Relaxed structures from a DFT study of S at the coincidence interface of Ru(0001) with Al-terminated α-Al2O3(0001)

They can include metastable forms and reference structures, such as a clean host or a free molecule. Learned potentials proposed many of the starting structures, and made any amorphous part.

A periodic cell (Al32O48Ru83S), relaxed in r2SCAN with the first 28 atoms held:
164
Lattice="8.113 4.684 0 -8.113 4.684 0 0 0 24.559" pbc="T T T"
O 1.325 0.843 20.121
O 0.068 3.117 20.121
O 2.665 3.068 20.121
O -2.732 3.185 20.121
O 5.381 3.185 20.121
O -1.391 5.41 20.121
O 6.722 5.41 20.121
O -3.988 5.459 20.121
O 1.325 5.527 20.121
O 4.125 5.459 20.121
O 0.068 7.801 20.121
O 2.665 7.752 20.121
Al -1.352 2.343 20.735
Al -5.408 4.685 20.735
Al 2.705 4.685 20.735
Al -1.352 7.027 20.735
Ru 0.008 1.559 23.191
Ru 2.704 1.57 23.191
Ru -4.048 3.901 23.191
Ru -1.353 3.912 23.191
Ru 1.346 3.899 23.191
Ru 4.064 3.901 23.191
Ru 6.76 3.912 23.191
Ru -2.71 6.241 23.191
Ru 0.008 6.243 23.191
Ru 5.403 6.241 23.191
Ru 2.704 6.254 23.191
Ru 1.346 8.583 23.191
Ru -0.001 0.002 0.692
Ru -4.057 2.345 0.692
Ru -1.354 2.344 0.662
Ru 1.351 2.347 0.696
Ru 4.057 2.344 0.691
Ru -5.41 4.685 0.662
Ru -2.706 4.687 0.698
Ru 0 4.686 0.692
Ru 2.702 4.685 0.66
Ru 5.409 4.686 0.698
Ru -1.354 7.029 0.663
Ru 1.351 7.029 0.697
Ru -2.708 1.565 2.815
Ru -0.004 1.564 2.814
Ru 2.701 1.566 2.813
Ru -4.059 3.905 2.817
Ru -1.356 3.907 2.814
Ru 1.348 3.905 2.823
Ru 4.052 3.905 2.813
Ru 6.758 3.907 2.818
Ru -2.709 6.248 2.816
Ru -0.003 6.248 2.814
Ru 2.7 6.25 2.814
Ru 1.347 8.589 2.815
Ru -0.005 0.003 4.95
Ru -4.059 2.348 4.95
Ru 1.348 2.348 4.957
Ru 4.054 2.346 4.953
Ru -1.357 2.351 4.955
Ru -5.414 4.687 4.952
Ru -2.708 4.688 4.962
Ru -0.006 4.69 4.954
Ru 2.699 4.689 4.951
Ru 5.407 4.691 4.957
Ru -1.355 7.031 4.955
Ru 1.344 7.031 4.961
Ru -2.712 1.573 7.098
Ru -0.025 1.56 7.075
Ru -4.066 3.905 7.09
Ru -1.357 3.905 7.098
Ru 1.338 3.913 7.091
Ru 4.063 3.898 7.072
Ru 6.755 3.912 7.091
Ru -5.4 6.246 7.071
Ru -2.717 6.254 7.095
Ru -0.002 6.251 7.096
Ru 2.694 6.269 7.074
Ru 1.339 8.591 7.099
Ru -0.011 0.015 9.245
Ru 1.346 2.306 9.165
Ru 4.051 2.348 9.245
Ru -4.072 2.35 9.246
Ru -1.366 2.355 9.246
Ru -5.422 4.69 9.223
Ru -2.724 4.696 9.225
Ru 2.737 4.714 9.165
Ru 5.402 4.699 9.222
Ru -1.369 7.041 9.226
Ru 1.336 7.036 9.245
Ru -0.021 4.699 9.255
S 1.497 3.83 10.944
Ru -0.01 1.651 11.3
Ru -1.486 3.884 11.299
Ru 6.678 3.904 11.283
Ru -4.09 3.981 11.284
Ru 4.077 3.964 11.296
Ru -5.459 6.213 11.296
Ru -2.673 6.225 11.276
Ru 2.622 6.22 11.299
Ru 5.457 6.215 11.289
Ru -0.04 6.372 11.299
Ru 1.401 8.557 11.29
Al 0.066 4.638 13.176
Al 0.001 0.004 13.287
Al -4.057 7.025 13.318
Al 4.051 7.02 13.289
O 2.571 1.527 13.581
O 0.032 1.692 13.584
O -1.449 3.875 13.571
O 6.636 3.861 13.578
O -4.024 4.029 13.579
O 4.079 4.033 13.586
O -2.606 6.149 13.575
O 2.572 6.198 13.588
O 5.505 6.153 13.578
O 0.041 6.335 13.57
O 1.445 8.491 13.584
O 1.416 3.806 13.748
Al -1.348 2.347 14.571
Al -5.409 4.686 14.572
Al 2.695 4.678 14.603
Al -1.338 7.009 14.56
Al -2.691 4.684 14.826
Al 5.411 4.68 14.836
Al 1.356 7.013 14.842
Al 1.348 2.364 14.871
O -1.338 0.868 15.732
O -2.632 3.067 15.726
O -5.393 3.22 15.738
O -6.681 5.408 15.745
O -4.138 5.431 15.731
O 3.979 5.43 15.74
O -1.337 5.561 15.746
O -2.622 7.742 15.732
O -0.085 7.766 15.729
O -0.111 3.063 15.79
O 2.734 3.215 15.782
O 1.451 5.428 15.795
Al -4.05 2.343 16.695
Al 0.004 4.686 16.698
Al -4.047 7.024 16.705
Al 0 9.365 16.695
Al -1.339 2.347 17.19
Al -5.408 4.683 17.189
Al 2.705 4.684 17.202
Al -1.35 7.021 17.183
O -4.032 3.796 17.946
O 6.847 3.973 17.944
O -2.808 6.282 17.95
O 5.311 6.286 17.946
O 1.248 8.62 17.947
O 0.024 1.444 17.955
O 2.793 1.631 17.955
O 4.085 3.796 17.958
O 1.246 3.938 17.961
O -1.27 3.981 17.956
O 0.021 6.137 17.954
O 2.799 6.322 17.958
Al 1.353 2.341 19.023
Al -2.703 4.684 19.021
Al 5.411 4.685 19.02
Al 1.353 7.026 19.021
Al 0.001 0 19.276
Al -4.055 2.343 19.276
Al 4.057 2.343 19.279
Al 0 4.684 19.277

A periodic cell (Al32O48Ru83S), relaxed in r2SCAN with the first 28 atoms held:
164
Lattice="8.113 4.684 0 -8.113 4.684 0 0 0 24.559" pbc="T T T"
O 1.325 0.843 20.121
O 0.068 3.117 20.121
O 2.665 3.068 20.121
O -2.732 3.185 20.121
O 5.381 3.185 20.121
O -1.391 5.41 20.121
O 6.722 5.41 20.121
O -3.988 5.459 20.121
O 1.325 5.527 20.121
O 4.125 5.459 20.121
O 0.068 7.801 20.121
O 2.665 7.752 20.121
Al -1.352 2.343 20.735
Al -5.408 4.685 20.735
Al 2.705 4.685 20.735
Al -1.352 7.027 20.735
Ru 0.008 1.559 23.191
Ru 2.704 1.57 23.191
Ru -4.048 3.901 23.191
Ru -1.353 3.912 23.191
Ru 1.346 3.899 23.191
Ru 4.064 3.901 23.191
Ru 6.76 3.912 23.191
Ru -2.71 6.241 23.191
Ru 0.008 6.243 23.191
Ru 5.403 6.241 23.191
Ru 2.704 6.254 23.191
Ru 1.346 8.583 23.191
Ru 0.002 0.001 0.69
Ru -4.055 2.343 0.696
Ru -1.351 2.344 0.66
Ru 1.353 2.343 0.708
Ru 4.056 2.344 0.69
Ru -5.409 4.685 0.659
Ru -2.701 4.684 0.7
Ru 0 4.684 0.689
Ru 2.705 4.683 0.66
Ru 5.408 4.684 0.699
Ru -1.351 7.027 0.667
Ru 1.353 7.029 0.7
Ru 0.001 1.56 2.818
Ru 2.704 1.563 2.819
Ru -6.763 3.906 2.825
Ru -4.056 3.903 2.814
Ru -1.349 3.904 2.825
Ru 1.349 3.903 2.818
Ru 4.054 3.9 2.824
Ru 6.76 3.906 2.813
Ru -2.707 6.244 2.813
Ru 0.002 6.245 2.814
Ru 2.703 6.246 2.813
Ru 5.408 6.245 2.813
Ru -4.057 2.342 4.948
Ru -1.353 7.026 4.949
Ru -0.003 0.002 4.955
Ru -1.351 2.339 4.955
Ru 1.352 2.342 4.988
Ru -5.407 4.688 4.955
Ru -2.705 4.684 4.961
Ru 0.003 4.686 4.955
Ru 2.701 4.685 4.955
Ru 5.409 4.685 4.959
Ru -4.057 7.023 4.955
Ru 1.352 7.026 4.961
Ru 0.013 1.562 7.078
Ru 2.695 1.572 7.078
Ru -6.763 3.908 7.09
Ru -4.052 3.899 7.088
Ru -1.347 3.904 7.089
Ru 1.346 3.891 7.078
Ru 4.054 3.899 7.09
Ru 6.753 3.901 7.088
Ru -2.701 6.241 7.088
Ru 5.401 6.242 7.088
Ru 0.001 6.251 7.088
Ru 2.704 6.251 7.087
Ru -4.057 2.342 9.245
Ru -1.373 2.357 9.218
Ru -5.412 4.661 9.218
Ru -2.71 4.687 9.222
Ru -0.026 4.701 9.232
Ru 2.727 4.694 9.219
Ru 5.414 4.689 9.222
Ru -4.028 7.039 9.232
Ru -1.353 7.026 9.236
Ru 1.354 7.02 9.222
Ru -0.003 9.335 9.232
S 1.352 2.347 9.686
Ru -0.033 1.604 11.323
Ru -1.416 3.876 11.279
Ru 1.405 3.912 11.326
Ru 6.699 3.876 11.284
Ru -4.053 3.978 11.278
Ru 4.064 3.973 11.279
Ru -5.429 6.197 11.325
Ru -2.651 6.207 11.283
Ru 2.639 6.213 11.28
Ru 5.47 6.206 11.278
Ru 0.007 6.31 11.282
Ru 1.409 8.546 11.279
Al -4.056 2.343 13.26
Al 4.065 2.348 13.288
Al -0.009 4.69 13.289
Al 0 9.359 13.287
O 2.583 1.528 13.591
O 0.032 1.685 13.59
O 1.442 3.816 13.591
O -1.482 3.866 13.589
O 6.631 3.868 13.593
O -4.023 4.029 13.593
O 4.088 4.036 13.589
O -2.607 6.152 13.593
O 2.581 6.213 13.593
O 5.5 6.155 13.593
O 0.034 6.378 13.593
O 1.45 8.495 13.589
Al -1.355 2.341 14.576
Al -5.406 4.683 14.576
Al 2.705 4.688 14.577
Al -1.352 7.027 14.579
Al 1.352 2.343 14.839
Al -2.705 4.683 14.841
Al 5.407 4.687 14.841
Al 1.355 7.027 14.841
O -1.34 0.877 15.745
O -2.625 3.065 15.749
O -0.088 3.086 15.742
O -5.398 3.221 15.749
O 2.716 3.219 15.742
O -6.684 5.408 15.742
O -4.145 5.428 15.746
O 1.43 5.408 15.746
O 3.967 5.426 15.749
O -1.339 5.56 15.745
O -2.628 7.75 15.745
O -0.088 7.771 15.745
Al 0.001 0.002 16.7
Al -4.056 2.343 16.7
Al 4.056 2.343 16.7
Al 0.001 4.684 16.7
Al -1.353 2.343 17.192
Al -5.408 4.684 17.192
Al 2.706 4.686 17.192
Al -1.352 7.027 17.193
O 0.022 1.453 17.95
O 1.247 3.94 17.95
O 2.789 1.635 17.95
O -4.034 3.794 17.951
O 4.078 3.793 17.951
O -1.266 3.978 17.951
O 6.846 3.978 17.951
O 0.022 6.136 17.951
O -2.81 6.282 17.951
O 2.789 6.32 17.951
O 5.303 6.282 17.951
O 1.246 8.625 17.951
Al 1.353 2.343 19.023
Al -2.704 4.685 19.023
Al 5.409 4.685 19.023
Al 1.353 7.027 19.023
Al 0.001 0.001 19.279
Al -4.056 2.343 19.279
Al 4.057 2.343 19.279
Al 0.001 4.685 19.279

A periodic cell (Al32O48Ru83S), relaxed in r2SCAN with the first 28 atoms held:
164
Lattice="8.113 4.684 0 -8.113 4.684 0 0 0 24.559" pbc="T T T"
O 1.325 0.843 20.121
O 0.068 3.117 20.121
O 2.665 3.068 20.121
O -2.732 3.185 20.121
O 5.381 3.185 20.121
O -1.391 5.41 20.121
O 6.722 5.41 20.121
O -3.988 5.459 20.121
O 1.325 5.527 20.121
O 4.125 5.459 20.121
O 0.068 7.801 20.121
O 2.665 7.752 20.121
Al -1.352 2.343 20.735
Al -5.408 4.685 20.735
Al 2.705 4.685 20.735
Al -1.352 7.027 20.735
Ru 0.008 1.559 23.191
Ru 2.704 1.57 23.191
Ru -4.048 3.901 23.191
Ru -1.353 3.912 23.191
Ru 1.346 3.899 23.191
Ru 4.064 3.901 23.191
Ru 6.76 3.912 23.191
Ru -2.71 6.241 23.191
Ru 0.008 6.243 23.191
Ru 5.403 6.241 23.191
Ru 2.704 6.254 23.191
Ru 1.346 8.583 23.191
Ru -0.001 0.001 0.69
Ru -4.056 2.344 0.69
Ru -1.352 2.343 0.666
Ru 1.351 2.344 0.696
Ru 4.057 2.343 0.695
Ru -5.407 4.684 0.663
Ru -2.705 4.684 0.695
Ru 0 4.684 0.69
Ru 2.702 4.684 0.663
Ru 5.41 4.685 0.696
Ru -1.353 7.029 0.663
Ru 1.352 7.027 0.702
Ru -2.707 1.563 2.817
Ru -0.003 1.562 2.817
Ru 2.702 1.563 2.813
Ru -6.764 3.904 2.813
Ru -4.055 3.902 2.825
Ru -1.355 3.904 2.817
Ru 1.346 3.902 2.824
Ru 4.055 3.903 2.813
Ru 6.759 3.909 2.825
Ru -2.707 6.246 2.813
Ru -0.002 6.245 2.813
Ru 2.702 6.247 2.813
Ru 4.054 2.344 4.948
Ru 0.001 0.004 4.954
Ru -1.355 2.343 4.982
Ru 1.349 2.34 4.961
Ru -5.412 4.686 4.954
Ru -2.702 4.687 4.961
Ru -0.006 4.687 4.954
Ru 2.702 4.686 4.953
Ru 5.402 4.688 4.961
Ru -1.355 7.027 4.954
Ru 1.35 7.027 4.954
Ru 4.054 7.023 4.955
Ru -2.699 1.573 7.077
Ru -0.017 1.565 7.077
Ru -6.758 3.903 7.087
Ru -4.056 3.9 7.089
Ru -1.353 3.892 7.077
Ru 1.343 3.905 7.089
Ru 4.046 3.9 7.088
Ru 6.76 3.91 7.089
Ru -5.407 6.243 7.087
Ru 2.695 6.241 7.088
Ru -2.709 6.254 7.087
Ru -0.006 6.252 7.087
Ru 4.053 2.343 9.244
Ru 1.37 2.358 9.217
Ru -5.416 4.69 9.223
Ru -2.73 4.695 9.217
Ru 0.022 4.704 9.232
Ru 2.707 4.689 9.223
Ru 5.408 4.661 9.216
Ru -1.355 7.022 9.223
Ru 1.348 7.027 9.235
Ru 4.023 7.04 9.232
Ru -0.001 9.339 9.232
S -1.356 2.343 9.703
Ru 2.639 1.53 11.28
Ru 0.041 1.605 11.328
Ru -6.708 3.872 11.281
Ru -1.411 3.921 11.329
Ru 1.409 3.871 11.278
Ru 6.7 3.871 11.278
Ru -4.059 3.974 11.278
Ru 4.056 3.977 11.278
Ru -2.646 6.208 11.278
Ru 2.643 6.214 11.284
Ru 5.42 6.189 11.328
Ru -0.002 6.313 11.283
Al 4.055 2.343 13.26
Al -4.068 2.35 13.289
Al 0.009 4.691 13.29
Al -0.002 9.358 13.29
O 2.579 1.53 13.594
O 0.032 1.684 13.591
O 1.449 3.809 13.59
O -1.475 3.874 13.591
O 6.628 3.868 13.59
O -4.024 4.038 13.59
O 4.089 4.029 13.594
O -2.615 6.156 13.594
O 2.572 6.209 13.593
O 5.495 6.157 13.59
O 0.031 6.379 13.593
O 1.449 8.495 13.593
Al -1.353 2.343 14.574
Al -5.409 4.688 14.577
Al 2.705 4.683 14.577
Al -1.356 7.027 14.577
Al 1.355 2.343 14.841
Al -2.707 4.689 14.841
Al 5.405 4.682 14.841
Al 1.351 7.027 14.843
O -1.342 0.878 15.742
O -2.628 3.066 15.742
O -0.09 3.086 15.743
O -5.396 3.219 15.744
O -6.685 5.408 15.746
O 1.427 5.407 15.745
O 3.967 5.428 15.746
O -1.341 5.562 15.746
O -2.626 7.75 15.75
O -0.09 7.772 15.745
O 2.714 3.221 15.75
O -4.147 5.427 15.75
Al -0.001 0.002 16.701
Al -4.057 2.343 16.701
Al 4.056 2.343 16.701
Al -0.001 4.685 16.701
Al -1.352 2.343 17.191
Al -5.408 4.686 17.192
Al 2.704 4.684 17.192
Al -1.353 7.028 17.192
O -1.268 3.978 17.95
O 5.303 6.283 17.95
O 0.021 1.452 17.95
O 2.789 1.636 17.952
O -4.035 3.793 17.951
O 4.078 3.794 17.952
O 1.245 3.941 17.951
O 6.846 3.979 17.951
O 0.021 6.137 17.951
O -2.811 6.282 17.952
O 2.789 6.32 17.951
O 1.246 8.625 17.95
Al 1.352 2.343 19.024
Al -2.704 4.685 19.023
Al 5.409 4.685 19.023
Al 1.352 7.027 19.023
Al 0.001 0.001 19.279
Al -4.056 2.343 19.279
Al 4.057 2.343 19.279
Al 0 4.685 19.279

A periodic cell (Al32O48Ru83S), relaxed in r2SCAN with the first 28 atoms held:
164
Lattice="8.113 4.684 0 -8.113 4.684 0 0 0 24.559" pbc="T T T"
O 1.325 0.843 20.121
O 0.068 3.117 20.121
O 2.665 3.068 20.121
O -2.732 3.185 20.121
O 5.381 3.185 20.121
O -1.391 5.41 20.121
O 6.722 5.41 20.121
O -3.988 5.459 20.121
O 1.325 5.527 20.121
O 4.125 5.459 20.121
O 0.068 7.801 20.121
O 2.665 7.752 20.121
Al -1.352 2.343 20.735
Al -5.408 4.685 20.735
Al 2.705 4.685 20.735
Al -1.352 7.027 20.735
Ru 0.008 1.559 23.191
Ru 2.704 1.57 23.191
Ru -4.048 3.901 23.191
Ru -1.353 3.912 23.191
Ru 1.346 3.899 23.191
Ru 4.064 3.901 23.191
Ru 6.76 3.912 23.191
Ru -2.71 6.241 23.191
Ru 0.008 6.243 23.191
Ru 5.403 6.241 23.191
Ru 2.704 6.254 23.191
Ru 1.346 8.583 23.191
Ru 0.001 0.001 0.703
Ru -4.053 2.341 0.693
Ru -1.352 2.341 0.659
Ru 1.353 2.341 0.695
Ru 4.055 2.342 0.693
Ru -5.409 4.686 0.66
Ru -2.703 4.685 0.703
Ru 0.001 4.687 0.693
Ru 2.705 4.685 0.668
Ru 5.41 4.686 0.695
Ru -1.35 7.027 0.66
Ru 1.352 7.027 0.695
Ru 0.001 1.561 2.818
Ru 2.702 1.562 2.824
Ru -4.057 3.902 2.813
Ru -1.352 3.904 2.814
Ru 1.349 3.903 2.813
Ru 4.057 3.901 2.813
Ru 6.759 3.905 2.818
Ru -2.706 6.246 2.813
Ru 0.002 6.247 2.825
Ru 2.705 6.248 2.813
Ru 5.409 6.243 2.825
Ru 1.351 8.586 2.818
Ru 2.704 4.684 4.95
Ru 0 0 4.981
Ru -4.057 2.342 4.954
Ru -1.348 2.344 4.954
Ru 1.349 2.344 4.96
Ru 4.057 2.342 4.952
Ru -5.409 4.681 4.954
Ru -2.704 4.684 4.955
Ru 0 4.683 4.954
Ru 5.408 4.68 4.96
Ru -1.355 7.028 4.954
Ru 1.356 7.029 4.961
Ru 0 1.545 7.075
Ru -2.702 1.561 7.092
Ru 2.701 1.559 7.092
Ru -4.051 3.895 7.088
Ru -1.349 3.912 7.088
Ru 1.347 3.913 7.088
Ru 4.049 3.894 7.088
Ru 6.773 3.912 7.075
Ru -2.716 6.244 7.088
Ru 0 6.247 7.092
Ru 2.714 6.244 7.088
Ru 1.336 8.593 7.075
Ru -4.061 2.345 9.237
Ru 4.061 2.345 9.237
Ru -1.373 2.357 9.22
Ru 1.374 2.359 9.218
Ru -5.384 4.694 9.219
Ru -2.704 4.685 9.232
Ru 0 4.678 9.237
Ru 2.705 4.685 9.234
Ru 5.385 4.695 9.217
Ru -1.355 7.001 9.218
Ru 1.355 7 9.219
S 0.004 0.003 9.764
Ru 2.648 1.533 11.283
Ru 0.005 1.663 11.337
Ru -1.41 3.875 11.281
Ru 1.407 3.87 11.281
Ru 6.673 3.858 11.335
Ru -4.05 3.968 11.28
Ru 4.061 3.967 11.279
Ru -2.651 6.211 11.279
Ru 2.646 6.216 11.281
Ru 5.463 6.21 11.282
Ru 0.004 6.311 11.282
Ru 1.438 8.535 11.337
Al 0 0 13.291
Al -4.056 2.343 13.268
Al 4.058 2.343 13.269
Al 0.001 4.684 13.268
O 2.58 1.528 13.589
O 0.033 1.694 13.592
O 1.445 3.813 13.594
O -1.477 3.87 13.592
O 6.631 3.866 13.592
O -4.022 4.03 13.593
O 4.09 4.03 13.593
O -2.612 6.154 13.593
O 2.58 6.211 13.593
O 5.502 6.155 13.589
O 0.034 6.372 13.589
O 1.451 8.495 13.592
Al -1.355 2.346 14.578
Al -5.404 4.686 14.578
Al 2.705 4.685 14.576
Al -1.352 7.022 14.578
Al 1.355 2.346 14.843
Al -2.704 4.685 14.84
Al 5.405 4.684 14.843
Al 1.355 7.023 14.843
O -1.339 0.875 15.741
O -2.626 3.066 15.748
O -0.089 3.084 15.748
O -5.397 3.221 15.748
O 2.717 3.22 15.748
O -6.685 5.408 15.741
O -4.145 5.427 15.748
O 1.431 5.407 15.748
O 3.968 5.427 15.748
O -1.34 5.561 15.748
O -2.625 7.749 15.748
O -0.087 7.771 15.741
Al 0.001 0.001 16.7
Al -4.056 2.343 16.7
Al 4.057 2.343 16.7
Al 0.001 4.685 16.7
Al -1.351 2.344 17.193
Al -5.407 4.684 17.193
Al 2.705 4.685 17.192
Al -1.353 7.026 17.193
O 0.022 1.452 17.95
O 2.789 1.635 17.951
O -4.034 3.793 17.952
O 4.079 3.794 17.951
O 1.246 3.941 17.951
O -1.267 3.979 17.952
O 6.846 3.978 17.95
O 0.022 6.137 17.951
O -2.811 6.282 17.952
O 2.79 6.32 17.951
O 5.304 6.282 17.95
O 1.246 8.625 17.95
Al 1.353 2.343 19.023
Al -2.704 4.685 19.023
Al 5.409 4.684 19.023
Al 1.353 7.027 19.023
Al 0.001 0.001 19.279
Al -4.056 2.343 19.279
Al 4.057 2.343 19.279
Al 0.001 4.685 19.279

A periodic cell (Al32O48Ru84S), relaxed in r2SCAN with the first 28 atoms held:
165
Lattice="8.113 4.684 0 -8.113 4.684 0 0 0 24.559" pbc="T T T"
O 1.325 0.843 20.121
O 0.068 3.117 20.121
O 2.665 3.068 20.121
O -2.732 3.185 20.121
O 5.381 3.185 20.121
O -1.391 5.41 20.121
O 6.722 5.41 20.121
O -3.988 5.459 20.121
O 1.325 5.527 20.121
O 4.125 5.459 20.121
O 0.068 7.801 20.121
O 2.665 7.752 20.121
Al -1.352 2.343 20.735
Al -5.408 4.685 20.735
Al 2.705 4.685 20.735
Al -1.352 7.027 20.735
Ru 0.008 1.559 23.191
Ru 2.704 1.57 23.191
Ru -4.048 3.901 23.191
Ru -1.353 3.912 23.191
Ru 1.346 3.899 23.191
Ru 4.064 3.901 23.191
Ru 6.76 3.912 23.191
Ru -2.71 6.241 23.191
Ru 0.008 6.243 23.191
Ru 5.403 6.241 23.191
Ru 2.704 6.254 23.191
Ru 1.346 8.583 23.191
Ru -1.354 2.334 0.643
Ru -5.411 4.675 0.643
Ru 2.701 4.675 0.648
Ru -1.354 7.018 0.646
Ru 1.35 2.333 0.677
Ru -2.706 4.676 0.68
Ru -0.002 4.675 0.676
Ru 5.406 4.676 0.679
Ru -4.059 7.018 0.673
Ru 1.35 7.02 0.675
Ru 4.055 7.017 0.675
Ru -0.001 9.359 0.674
Ru -0.005 1.544 2.772
Ru -4.064 3.882 2.774
Ru -1.358 3.885 2.777
Ru 1.345 3.882 2.777
Ru 4.051 3.883 2.776
Ru -5.415 6.227 2.775
Ru -2.711 6.228 2.775
Ru -0.004 6.225 2.779
Ru 2.698 6.229 2.779
Ru 5.4 6.228 2.776
Ru -1.358 8.568 2.773
Ru 1.346 8.567 2.784
Ru -1.363 2.31 4.894
Ru 1.344 2.306 4.902
Ru -5.419 4.654 4.897
Ru -2.713 4.656 4.896
Ru -0.011 4.653 4.9
Ru 2.697 4.655 4.895
Ru 5.398 4.655 4.893
Ru -4.066 6.997 4.896
Ru -1.361 6.996 4.899
Ru 1.343 7 4.902
Ru 4.049 6.994 4.906
Ru -0.008 9.337 4.895
Ru -0.013 1.531 7.005
Ru -4.063 3.863 6.998
Ru -1.383 3.853 7.006
Ru 1.347 3.85 6.99
Ru 4.059 3.863 7.011
Ru -5.424 6.218 7.013
Ru -2.724 6.202 7.013
Ru -0.03 6.201 7.01
Ru 2.706 6.201 7.007
Ru 5.4 6.201 7.026
Ru -1.367 8.558 6.997
Ru 1.332 8.563 7.022
Ru 1.331 2.31 9.147
Ru -5.393 4.647 9.11
Ru -2.731 4.635 9.131
Ru -0.02 4.569 9.081
Ru 2.703 4.61 9.097
Ru 8.062 4.664 9.147
Ru -4.066 6.993 9.146
Ru -1.4 7.01 9.1
Ru 1.352 6.965 9.055
Ru 4.066 6.987 9.142
Ru -1.367 2.296 9.151
Ru 5.417 4.621 9.153
S -6.788 4.477 10.934
Ru -0.148 6.082 10.988
Ru 2.764 6.125 11.073
Ru 2.681 1.576 11.24
Ru -4.053 3.914 11.243
Ru -1.473 3.858 11.213
Ru 1.396 3.851 11.199
Ru 4.073 3.953 11.203
Ru -2.668 6.176 11.192
Ru 5.438 6.151 11.214
Ru -0.033 1.624 11.288
Ru -1.369 8.509 11.306
Ru 1.208 7.468 12.242
Al 4.072 2.366 13.212
Al -0.014 4.779 13.166
Al 4.038 7.016 13.204
O 2.6 1.558 13.621
O 0.017 1.671 13.564
O -1.464 3.936 13.606
O 1.412 3.892 13.609
O 6.705 3.892 13.61
O -4.034 4.01 13.648
O 4.064 4.045 13.614
O -2.622 6.172 13.638
O 5.481 6.172 13.612
O 2.587 6.331 13.828
O 0.117 6.371 13.846
O 1.368 8.558 13.87
Al -0.055 0.089 14.353
Al -1.365 2.409 14.521
Al -5.366 4.731 14.623
Al 2.689 4.711 14.612
Al -1.378 7.037 14.599
Al 1.342 2.425 14.773
Al -2.7 4.705 14.85
Al 5.356 4.684 14.794
Al 1.39 7.035 15.101
O -1.27 0.812 15.644
O 1.291 0.765 15.677
O -2.599 3.064 15.775
O -0.11 3.099 15.762
O 2.692 3.231 15.76
O -4.156 5.439 15.799
O 3.983 5.422 15.792
O -1.355 5.606 15.81
O -2.632 7.776 15.773
O -0.101 7.887 15.801
O -5.385 3.296 15.903
O 1.461 5.407 15.883
Al -4.021 2.33 16.726
Al 4.035 2.368 16.704
Al -0.007 4.7 16.725
Al 0.001 0.037 16.877
Al -1.344 2.415 17.198
Al 2.694 4.692 17.224
Al -1.391 7.033 17.223
Al -5.341 4.656 17.27
O 2.766 1.633 17.949
O 5.341 6.275 17.939
O -0.002 1.484 17.974
O -3.983 3.783 17.997
O 4.068 3.796 17.968
O 1.236 3.941 17.982
O -6.853 3.974 17.995
O -1.263 4.014 17.973
O 6.839 3.986 17.989
O 0.021 6.172 17.962
O -2.835 6.291 17.973
O 2.809 6.33 17.983
Al 1.353 2.353 19.039
Al 5.405 4.688 19.036
Al 1.356 7.024 19.046
Al -2.698 4.692 19.052
Al -4.053 2.344 19.297
Al 4.056 2.345 19.288
Al 0.003 4.687 19.294
Al -0.002 0.001 19.351
